Relaxed structures from a DFT study of the aqueous oxidation of the Si-H bond of Si(OSiH3)2(SiH3)-H (a cluster model of silicon's native oxide) by peracetic acid; 3 further explicit waters, multistep oxidation

They can include metastable forms and fragments. Learned potentials proposed many of the starting structures.

The reactants' complex (2 C, 20 H, 8 O and 4 Si atoms, singlet), relaxed in B3LYP-D4 in a continuum of water:
34
pbc="F F F"
Si 0.629 -0.295 3.339
O -0.262 -0.604 1.972
Si -1.664 -0.14 1.231
Si -2.931 -2.069 0.818
O -1.262 0.577 -0.187
Si -1.813 1.204 -1.612
H -2.33 0.857 2.107
O 2.935 -0.027 -0.23
O 2.251 0.966 0.538
C 1.587 1.864 -0.22
C 1.018 2.952 0.636
O 1.51 1.796 -1.431
O 0.233 -2.362 -2.236
O 1.749 -0.325 -3.25
O 1.412 -2.091 0.189
H 0.685 1.165 3.581
H -0.008 -0.966 4.496
H 1.983 -0.844 3.118
H -3.301 -2.729 2.098
H -2.129 -3.017 0
H -4.173 -1.728 0.076
H -1.096 0.565 -2.735
H -3.266 0.931 -1.733
H -1.584 2.666 -1.621
H -0.705 -2.119 -2.249
H 0.114 3.35 0.159
H 0.801 2.599 1.651
H 1.768 3.758 0.699
H 0.706 -1.607 -2.668
H 2.349 -0.849 -0.074
H 1.738 0.387 -2.573
H 1.381 0.086 -4.047
H 0.764 -1.717 0.816
H 0.912 -2.23 -0.657

The products' complex (2 C, 20 H, 8 O and 4 Si atoms, singlet), relaxed in B3LYP-D4 in a continuum of water:
34
pbc="F F F"
Si 0.704 1.303 2.189
O 0.448 0.035 1.173
Si 0.927 -1.353 0.454
Si 2.481 -2.484 1.782
O -0.411 -2.254 0.2
Si -1.991 -2.537 0.577
H 3.823 1.383 -1.506
O 3.051 1.379 -0.92
O -1.227 2.296 -0.425
C -2.128 1.339 -0.504
C -3.227 1.462 0.511
O -2.076 0.423 -1.325
O 0.735 2.292 -2.126
O -0.022 -0.257 -2.936
O 1.633 -1.03 -0.992
H -0.59 1.693 2.792
H 1.645 0.885 3.259
H 1.283 2.446 1.45
H 1.899 -2.757 3.123
H 2.858 -3.778 1.154
H 3.709 -1.664 1.958
H -2.524 -1.448 1.426
H -2.074 -3.821 1.313
H -2.773 -2.64 -0.675
H 1.59 2.088 -1.675
H -2.802 1.307 1.515
H -4.009 0.716 0.326
H -3.65 2.478 0.485
H -0.469 2.22 -1.107
H 0.574 1.501 -2.681
H -0.842 -0.041 -2.423
H -0.291 -0.838 -3.664
H 1.043 -0.805 -1.767
H 2.702 0.461 -0.959

An intermediate (2 C, 20 H, 8 O and 4 Si atoms, singlet), relaxed in B3LYP-D4 in a continuum of water:
34
pbc="F F F"
Si 3.477 -1.056 -0.499
O 2.06 -0.435 -1.085
Si 0.706 0.353 -0.134
Si -0.532 -1.649 -0.22
O 1.693 0.51 1.201
Si 1.795 0.849 2.798
H 0.648 1.443 -1.143
O -0.687 1.36 0.583
O -1.151 0.759 1.811
C -2.485 0.809 1.966
C -2.893 0.127 3.239
O -3.236 1.326 1.163
O -0.952 0.024 -3.734
O 1.516 -0.349 -3.508
O -2.241 1.406 -1.799
H 4.13 -1.766 -1.629
H 3.232 -2.024 0.597
H 4.395 0.005 -0.018
H 0.108 -2.67 0.66
H -0.518 -2.219 -1.596
H -1.96 -1.551 0.192
H 1.15 -0.213 3.609
H 1.176 2.158 3.123
H 3.236 0.906 3.146
H 0.476 -0.178 -3.591
H -3.616 0.764 3.768
H -3.397 -0.815 2.971
H -2.032 -0.093 3.883
H -1.395 -0.838 -3.779
H -1.397 0.512 -2.987
H 1.786 -0.392 -2.477
H 1.977 0.407 -3.91
H -3.167 1.131 -1.727
H -1.902 1.396 -0.877
